Relaxed surfaces of DyTa7O19 (P-6c2)

Miller indices refer to the conventional cell with roughly a = 6.3 Å, c = 20.1 Å. A slab's termination, or an adsorbate's site, needn't be the most stable one. Unless it was free, the lattice is the bulk crystal's, which may come from another functional.

A (10-10) slab (4 Dy, 76 O and 28 Ta atoms), relaxed in r2SCAN with the first 38 atoms held:
108
Lattice="6.2097 0 0 0 19.8902 0 0 0 25.0048" pbc="T T F"
O 3.871 3.049 10.398
O 3.871 6.896 10.398
O 2.339 12.994 10.398
O 2.339 16.842 10.398
O 5.635 1.11 11.484
O 5.635 8.835 11.484
O 0.574 11.055 11.484
O 0.574 18.781 11.484
O 1.575 3.049 11.721
Ta 5.341 3.096 11.723
Ta 5.341 6.849 11.723
O 1.575 6.896 11.721
Ta 0.868 13.041 11.723
O 4.635 12.994 11.721
Ta 0.868 16.794 11.723
O 4.635 16.842 11.721
O 5.589 4.973 11.957
O 0.621 14.918 11.957
O 3.869 3.049 13.048
O 3.869 6.896 13.048
O 2.341 12.994 13.048
O 2.341 16.842 13.048
Dy 0 0 13.515
O 0 2.603 13.515
O 0 7.342 13.515
Dy 0 9.945 13.515
O 0 12.548 13.515
O 0 17.287 13.515
Ta 1.987 3.096 13.659
Ta 1.987 6.849 13.659
Ta 4.223 13.041 13.659
Ta 4.223 16.794 13.659
O 1.66 4.973 13.756
O 4.55 14.918 13.756
O 2.046 1.11 14.033
O 2.046 8.835 14.033
O 4.164 11.055 14.033
O 4.164 18.781 14.033
O 5.839 2.873 6.802
O 5.839 7.072 6.802
O 0.371 12.818 6.802
O 0.371 17.017 6.802
O 2.967 2.47 8.106
O 2.967 7.475 8.106
O 3.243 12.415 8.106
O 3.243 17.42 8.106
Ta 4.91 3.089 8.24
O 4.586 4.973 8.243
Ta 4.91 6.856 8.24
Ta 1.3 13.034 8.24
O 1.624 14.918 8.243
Ta 1.3 16.801 8.24
Dy 3.105 0 8.529
Dy 3.105 9.945 8.529
O 5.126 1.037 8.711
O 5.126 8.908 8.711
O 1.083 10.982 8.711
O 1.083 18.853 8.711
O 2.046 4.973 9.404
O 4.164 14.918 9.404
Ta 2.047 3.087 9.746
Ta 2.047 6.858 9.746
Ta 4.163 13.032 9.746
Ta 4.163 16.803 9.746
O 0.034 3.238 9.773
O 0.034 6.707 9.773
O 6.176 13.184 9.773
O 6.176 16.652 9.773
Ta 0 0 9.906
O 1.69 1.09 9.855
O 1.69 8.855 9.855
Ta 0 9.945 9.906
O 4.52 11.035 9.855
O 4.52 18.8 9.855
O 5.284 4.973 14.881
O 0.925 14.918 14.881
O 4.73 1.15 15.121
O 4.73 8.795 15.121
O 1.479 11.095 15.121
O 1.479 18.74 15.121
Ta 5.231 3.103 15.245
O 3.174 3.531 15.244
O 3.174 6.415 15.244
Ta 5.231 6.842 15.245
Ta 0.978 13.048 15.245
O 3.035 13.476 15.244
O 3.035 16.36 15.244
Ta 0.978 16.787 15.245
Ta 3.105 0 15.404
Ta 3.105 9.945 15.404
O 0.82 3.102 15.917
O 0.82 6.843 15.917
O 5.39 13.047 15.917
O 5.39 16.788 15.917
O 2.534 1.255 16.832
O 2.534 8.691 16.832
O 3.676 11.2 16.832
O 3.676 18.636 16.832
Ta 2.622 3.172 16.968
Ta 2.622 6.773 16.968
Ta 3.588 13.117 16.968
Ta 3.588 16.718 16.968
O 4.502 3.135 17.151
O 4.502 6.81 17.151
O 1.708 13.08 17.151
O 1.708 16.755 17.151
O 2.262 4.973 17.719
O 3.948 14.918 17.719

A (0001) slab (4 Dy, 76 O and 28 Ta atoms), relaxed in r2SCAN:
108
Lattice="6.2097 0 0 0 10.7556 0 0 0 35.2302" pbc="T T F"
O 1.119 9.346 7.437
O 4.317 10.747 7.4
O 3.913 5.504 8.334
O 0.077 3.774 8.957
Ta 4.086 0.076 9.087
Ta 1.058 9.04 9.114
O 2.247 0.805 9.223
O 5.515 8.178 9.211
O 4.789 2.041 9.335
O 1.747 6.976 9.265
O 3.147 8.971 9.271
O 2.333 3.432 9.487
O 6.131 0.022 9.6
Ta 0.714 1.902 9.591
Ta 4.293 4.054 9.578
Ta 3.967 7.123 9.578
Ta 1.204 5.206 9.854
O 5.574 5.804 10.064
O 3.142 5.44 10.596
O 0.674 2.009 11.426
O 1.423 9.338 11.433
O 4.729 3.717 11.48
O 3.811 7.558 11.501
O 4.144 10.403 11.489
O 1.066 4.867 11.703
Ta 3.075 9.141 12.387
Dy 6.148 10.664 12.623
Ta 6.157 3.564 12.799
Dy 3.101 5.438 12.812
O 5.643 1.969 13.71
O 2.498 7.423 13.707
O 4.712 9.268 13.718
O 2.041 10.275 13.721
O 1.658 3.812 13.793
O 5.131 4.847 13.768
O 6.204 0.006 15.249
O 3.101 5.373 15.278
Ta 2.2 7.202 15.627
O 0.739 8.502 15.628
O 3.867 0.468 15.668
O 1.551 1.786 15.741
O 3.878 3.104 15.727
O 0.746 5.848 15.697
O 4.671 7.17 15.657
Ta 5.057 9.108 15.657
Ta 1.997 10.612 15.657
Ta 5.371 1.771 15.823
Ta 2.004 3.718 15.802
Ta 5.079 5.24 15.825
O 6.206 3.582 15.911
O 3.083 8.963 15.942
O 2.451 6.946 17.576
O 5.149 9.428 17.573
O 1.66 10.509 17.579
O 5.555 1.568 17.654
O 2.044 4.05 17.657
O 4.765 5.131 17.651
O 6.188 3.585 19.288
O 3.101 8.959 19.319
Ta 2.266 7.149 19.407
Ta 5.109 9.096 19.428
Ta 1.974 10.618 19.405
O 3.85 0.47 19.533
O 4.656 7.163 19.489
O 0.773 8.482 19.503
O 1.566 1.792 19.573
Ta 5.305 1.824 19.603
O 3.844 3.124 19.602
Ta 1.952 3.73 19.573
Ta 5.102 5.235 19.573
O 0.762 5.846 19.563
O 3.099 5.384 19.981
O 6.206 10.751 19.953
O 4.763 9.19 21.437
O 5.602 2.045 21.523
O 1.607 3.89 21.512
O 5.146 4.897 21.509
O 2.538 7.347 21.52
O 2.027 10.224 21.462
Dy 6.206 0.06 22.418
Ta 3.053 8.942 22.431
Dy 3.043 5.286 22.608
Ta 6.18 3.764 22.843
O 4.171 10.245 23.527
O 0.706 2.18 23.73
O 1.04 5.025 23.741
O 4.528 3.96 23.797
O 3.779 7.387 23.804
O 1.624 9.094 23.75
O 0.037 0.062 24.635
O 2.469 0.426 25.166
Ta 4.309 10.584 25.376
O 3.026 5.4 25.631
Ta 3.819 7.28 25.639
Ta 0.862 1.745 25.652
O 5.438 8.81 25.743
Ta 1.188 9.432 25.652
O 1.684 7.418 25.895
O 4.851 1.598 25.965
O 2.41 2.8 26.02
O 0.042 3.593 25.959
O 5.352 6.182 26.007
Ta 4.163 3.662 26.116
Ta 0.982 5.454 26.143
O 3.181 9.152 26.273
O 0.808 0.126 26.896
O 4.224 3.968 27.793
O 1.213 5.369 27.83

A (10-12) slab (6 Dy, 114 O and 42 Ta atoms), relaxed in r2SCAN with the first 74 atoms held:
162
Lattice="6.2097 0 0 0 22.612 0 0 0 30.101" pbc="T T F"
O 5.635 3.622 11.894
O 3.679 14.928 11.894
O 1.445 10.449 12.055
O 1.66 21.755 12.055
O 3.869 1.173 12.347
O 5.446 12.479 12.347
Ta 4.223 8.13 12.4
Ta 5.091 19.435 12.4
O 0 8.246 12.628
O 3.105 19.552 12.628
Ta 1.987 0.84 12.863
O 0.574 5.574 12.95
O 2.339 7.796 12.917
Ta 1.118 12.146 12.863
O 2.531 16.88 12.95
O 0.766 19.102 12.917
O 0 1.342 12.97
O 4.144 9.938 13.002
O 3.105 12.648 12.97
O 5.171 21.244 13.002
O 2.046 2.41 14.136
Ta 0.868 7.208 14.104
O 4.635 7.167 14.081
O 1.059 13.716 14.136
Ta 2.237 18.514 14.104
O 4.68 18.473 14.081
Ta 5.091 0.125 14.185
Dy 0 3.632 14.208
O 0 11.176 14.212
Ta 4.223 11.431 14.185
Dy 3.105 14.938 14.208
O 3.105 22.482 14.212
O 2.339 11.181 14.747
O 0.766 22.487 14.747
O 4.738 1.936 15.011
O 4.576 13.242 15.011
O 4.164 4.362 15.192
O 2.341 6.536 15.247
O 0.621 8.747 15.203
O 5.151 15.668 15.192
O 0.764 17.842 15.247
O 2.484 20.053 15.203
O 0 5.922 15.447
O 3.105 17.228 15.447
Ta 3.105 2.779 15.785
Ta 4.223 6.287 15.808
Ta 0 14.085 15.785
Ta 5.091 17.593 15.808
Ta 0.868 10.509 15.889
O 4.635 10.552 15.911
Ta 2.237 21.815 15.889
O 4.68 21.858 15.911
O 1.472 3.889 16.067
O 1.633 15.195 16.067
O 2.531 1.064 16.625
O 0.574 12.37 16.625
O 4.55 7.891 16.786
O 4.765 19.197 16.786
Ta 1.118 5.572 17.131
O 2.341 9.921 17.078
Ta 1.987 16.878 17.131
O 0.764 21.227 17.078
O 3.105 5.688 17.358
O 0 16.994 17.358
O 5.444 5.238 17.647
Ta 4.223 9.588 17.593
O 3.871 16.544 17.647
Ta 5.091 20.894 17.593
O 3.679 3.016 17.68
O 1.039 7.38 17.732
O 0 10.09 17.701
O 5.635 14.322 17.68
O 2.066 18.686 17.732
O 3.105 21.396 17.701
O 2.922 10.367 7.496
O 0.182 21.673 7.496
O 5.718 10.025 7.791
O 3.597 21.331 7.791
Ta 1.217 10.855 8.024
Ta 1.887 22.161 8.024
O 2.125 1.412 8.068
O 0.98 12.718 8.068
O 3.78 7.92 8.344
O 5.535 19.226 8.344
Ta 4.229 9.585 8.977
Ta 5.085 20.891 8.977
O 0.003 2.481 9.399
O 5.087 5.133 9.444
O 3.102 13.787 9.399
O 4.228 16.439 9.444
Ta 1.9 2.626 9.599
O 1.443 10.157 9.643
Ta 1.205 13.932 9.599
O 1.662 21.463 9.643
Dy 3.24 6.34 9.737
Dy 6.075 17.646 9.737
O 1.739 4.509 9.95
O 1.366 15.815 9.95
O 3.736 2.418 10.103
O 3.97 11.295 10.116
O 5.579 13.724 10.103
O 5.344 22.601 10.116
O 5.549 9 10.354
O 3.766 20.306 10.354
O 1.097 6.892 10.527
O 2.008 18.198 10.527
O 3.118 8.562 10.697
O 6.197 19.868 10.697
Ta 6.153 5.245 10.919
Ta 3.162 16.551 10.919
Ta 5.303 1.69 10.966
Ta 4.011 12.996 10.966
Ta 1.144 8.801 11.132
Ta 1.961 20.107 11.132
O 1.472 1.695 11.165
O 1.633 13.001 11.165
O 4.6 6.433 11.48
O 4.714 17.739 11.48
O 5.182 0.012 18.704
O 4.132 11.318 18.704
Ta 1.174 8.944 18.82
Ta 1.931 20.25 18.82
Ta 3.947 4.626 18.873
O 1.589 4.736 18.883
Ta 5.368 15.932 18.873
O 1.516 16.042 18.883
O 3.135 8.705 19.09
O 6.179 20.011 19.09
Dy 3.126 1.168 19.153
Dy 6.189 12.474 19.153
O 5.516 8.737 19.609
O 3.798 20.043 19.609
O 1.457 10.711 19.728
O 1.648 22.017 19.728
O 5.516 3.876 19.823
O 3.799 15.182 19.823
O 3.005 3.296 20.149
O 3.959 6.243 20.066
O 0.1 14.602 20.149
O 5.356 17.549 20.066
O 1.332 7.422 20.198
O 1.773 18.728 20.198
Ta 5.983 0.134 20.408
Ta 1.079 3.689 20.394
Ta 3.332 11.44 20.408
Ta 2.026 14.995 20.394
O 0.959 1.757 20.494
O 2.146 13.063 20.494
Ta 4.176 8.018 20.826
Ta 5.139 19.324 20.826
O 4.467 1.008 20.919
O 4.847 12.314 20.919
O 3.605 9.83 21.381
O 5.71 21.136 21.381
O 1.109 4.932 21.849
O 1.996 16.238 21.849
Ta 1.159 6.849 21.858
Ta 1.946 18.155 21.858
O 5.65 7.644 22.095
O 3.665 18.95 22.095
O 2.8 7.483 22.394
O 0.305 18.789 22.394

A (10-11) slab (4 Dy, 76 O and 28 Ta atoms), relaxed in r2SCAN with the first 43 atoms held:
108
Lattice="6.2097 0 0 3.1049 20.6044 0 0 0 26.265" pbc="T T F"
O 3.105 10.71 11.142
Ta 1.987 4.778 11.245
O 6.21 4.537 11.33
O 7.269 9.133 11.252
Ta 7.328 11.148 11.41
O 8.74 19.398 11.387
O 1.633 6.731 11.633
O 3.871 4.664 11.849
O 5.446 14.976 11.811
O 7.655 12.934 11.993
O 1.575 0.604 12.122
Ta 5.341 0.649 12.136
Ta 6.21 7.729 12.193
O 4.576 8.873 12.212
Ta 7.328 14.771 12.389
O 3.105 15.284 12.378
O 5.589 2.4 12.852
Ta 4.223 10.755 12.861
O 4.144 12.653 13.031
O 1.575 4.318 13.126
Ta 5.341 4.272 13.115
O 6.21 10.921 13.056
Dy 3.105 17.797 13.058
O 7.269 16.591 13.268
O 3.869 0.258 13.402
O 5.635 6.252 13.404
O 2.339 10.55 13.44
O 3.105 20.31 13.737
Ta 4.223 14.378 13.841
O 5.151 18.733 13.848
O 6.21 14.137 13.925
Ta 1.987 0.144 14.005
O 6.784 8.394 13.983
O 4.576 16.331 14.229
O 3.869 3.972 14.407
O 2.339 14.264 14.445
O 1.66 1.93 14.588
O 4.635 10.204 14.718
Ta 7.078 10.25 14.731
Ta 6.21 17.329 14.788
O 7.843 18.473 14.808
Ta 1.987 3.767 14.985
O 6.21 4.28 14.974
O 5.782 1.571 7.312
O 7.138 14.135 7.542
O 2.875 11.699 7.605
Ta 7.368 12.322 7.937
O 5.671 11.455 7.978
O 4.172 18.248 8.002
Dy 6.073 19.293 8.25
O 2.937 0.968 8.527
O 5.92 5.695 8.547
O 3.067 15.444 8.589
O 7.493 17.559 8.66
Ta 4.905 1.479 8.801
Ta 7.397 15.669 8.772
O 8.132 19.986 8.84
O 3.767 9.518 9.017
Ta 4.16 11.285 9.222
O 4.604 3.299 9.268
O 5.546 15.573 9.305
Ta 3.17 18.649 9.505
O 7.62 12.117 9.694
Ta 4.894 5.112 9.819
O 2.99 5.728 9.756
O 3.926 13.249 9.944
O 4.77 19.772 9.9
Ta 2.03 1.175 10.3
O 6.243 1.288 10.288
Ta 3.987 15.101 10.301
O 2.013 3.071 10.372
O 7.814 15.169 10.535
Dy 3.174 8.085 10.59
O 5.516 11.148 10.692
O 3.535 17.149 10.699
O 5.125 6.959 10.802
O 3.845 1.015 10.96
Ta 8.332 20.366 15.52
O 3.173 0.155 15.637
O 6.873 11.98 15.562
O 5.288 1.648 15.689
Ta 7.079 13.946 15.687
O 2.103 5.645 15.765
Dy 6.222 6.935 15.824
O 4.793 13.793 15.842
O 2.383 9.675 15.859
O 6.709 15.796 15.917
O 3.931 20.187 16.158
O 6.069 9.172 16.315
O 3.184 2.974 16.411
Ta 5.241 3.4 16.518
Ta 4.164 9.625 16.471
O 5.63 18.173 16.55
O 4.733 5.271 16.842
O 0.867 3.257 17.15
O 4.014 7.759 17.07
O 2.095 13.706 17.174
Ta 5.729 19.934 17.201
Ta 2.856 6.182 17.405
Ta 3.88 13.095 17.373
O 7.614 19.865 17.354
O 4.13 11.181 17.547
O 1.311 7.091 17.67
Ta 2.647 2.815 18.178
O 4.52 2.81 18.347
O 2.274 0.923 18.405
O 2.608 4.722 18.661
O 4.621 13.827 18.743
